Relaxed crystal structures

Tl2HgGeS4 (I-42m), relaxed in HSE06+D3:
{"group": "I-42m", "cell": {"a": 7.629, "c": 6.545}, "sites": [["Tl", "4c", 0, 0.5, 0], ["Hg", "2a", 0, 0, 0], ["Ge", "2b", 0, 0, 0.5], ["S", "8i", 0.1618, 0.1618, 0.2891]]}

Tl2Hg3S4 (C2/c), relaxed in HSE06+D3:
{"group": "C2/c", "cell": {"a": 11.379, "b": 6.689, "c": 12.832, "beta": 114.73}, "sites": [["Hg", "4e", 0, 0.8752, 0.25], ["Hg", "8f", 0.9376, 0.3873, 0.3489], ["S", "8f", 0.8186, 0.1099, 0.2439], ["S", "8f", 0.0885, 0.6481, 0.4264], ["Tl", "8f", 0.825, 0.9217, 0.4507]]}

HgS (P3121), relaxed in HSE06+D3:
{"group": "P3_121", "cell": {"a": 4.114, "c": 9.43}, "sites": [["Hg", "3a", 0.7124, 0, "1/3"], ["S", "3b", 0.4978, 0, "5/6"]]}

Tl2S (P-3), relaxed in HSE06+D3:
{"group": "P-3", "cell": {"a": 6.93, "c": 5.979}, "sites": [["Tl", "6g", 0.0498, 0.3596, 0.2774], ["S", "1a", 0, 0, 0], ["S", "2d", "1/3", "2/3", 0.9148]]}

Hg4S3 (C2), relaxed in HSE06+D3:
{"group": "C2", "cell": {"a": 7.034, "b": 4.042, "c": 11.734, "beta": 98.62}, "sites": [["Hg", "4c", 0.9136, 0.7124, 0.0906], ["Hg", "4c", 0.8171, 0.1395, 0.3639], ["S", "4c", 0.6818, 0.7404, 0.2254], ["S", "2b", 0, 0.4975, 0.5]]}

Hg4S3 (C2), relaxed in r2SCAN:
{"group": "C2", "cell": {"a": 7.274, "b": 4.222, "c": 11.898, "beta": 99.46}, "sites": [["Hg", "4c", 0.9123, 0.722, 0.0873], ["Hg", "4c", 0.8345, 0.1024, 0.3622], ["S", "4c", 0.6923, 0.7392, 0.222], ["S", "2b", 0, 0.4504, 0.5]]}

Hg3S2 (P3221), relaxed in HSE06+D3:
{"group": "P3_221", "cell": {"a": 4.037, "c": 25.396}, "sites": [["Hg", "3a", 0.4562, 0, "2/3"], ["Hg", "6c", 0.732, 0.7814, 0.2082], ["S", "6c", 0.498, 0.2508, 0.2702]]}

Hg3S2 (C2/c), relaxed in HSE06+D3:
{"group": "C2/c", "cell": {"a": 6.922, "b": 4.019, "c": 17.105, "beta": 96.41}, "sites": [["Hg", "4e", 0, 0.3807, 0.25], ["Hg", "8f", 0.0816, 0.8507, 0.0629], ["S", "8f", 0.2306, 0.439, 0.1559]]}

Hg2S (P3121), relaxed in HSE06+D3:
{"group": "P3_121", "cell": {"a": 3.931, "c": 16.425}, "sites": [["Hg", "6c", 0.4957, 0.8001, 0.4013], ["S", "3b", 0.7381, 0, "5/6"]]}

Hg5S3 (C2), relaxed in HSE06+D3:
{"group": "C2", "cell": {"a": 6.971, "b": 4.001, "c": 14.167, "beta": 104.92}, "sites": [["Hg", "2a", 0, 0.705, 0], ["Hg", "4c", 0.8457, 0.6877, 0.1524], ["Hg", "4c", 0.7881, 0.1155, 0.3842], ["S", "4c", 0.6282, 0.7131, 0.2651], ["S", "2b", 0, 0.4769, 0.5]]}

Hg3S2 (P-1), relaxed in HSE06+D3:
{"group": "P-1", "cell": {"a": 4.049, "b": 3.951, "c": 8.652, "alpha": 92.95, "beta": 84.6, "gamma": 119.43}, "sites": [["Hg", "1g", 0, 0.5, 0.5], ["Hg", "2i", 0.8308, 0.8075, 0.1281], ["S", "2i", 0.5581, 0.2497, 0.3074]]}

Hg3S2 (C2/m), relaxed in HSE06+D3:
{"group": "C2/m", "cell": {"a": 7.035, "b": 3.907, "c": 8.739, "beta": 93.77}, "sites": [["Hg", "2a", 0, 0, 0], ["Hg", "4i", 0.4075, 0, 0.3647], ["S", "4i", 0.2239, 0, 0.8084]]}

Hg3S2 (C2), relaxed in HSE06+D3:
{"group": "C2", "cell": {"a": 6.994, "b": 4.041, "c": 25.505, "beta": 90.05}, "sites": [["Hg", "4c", 0.8959, 0.969, 0.0423], ["Hg", "4c", 0.7463, 0.4164, 0.1672], ["Hg", "4c", 0.8489, 0.7412, 0.2508], ["Hg", "4c", 0.145, 0.7757, 0.3756], ["Hg", "2b", 0, 0.3299, 0.5], ["S", "4c", 0.6323, 0.0053, 0.1046], ["S", "4c", -0.0033, 0.1258, 0.3123], ["S", "4c", 0.2516, 0.3751, 0.4376]]}
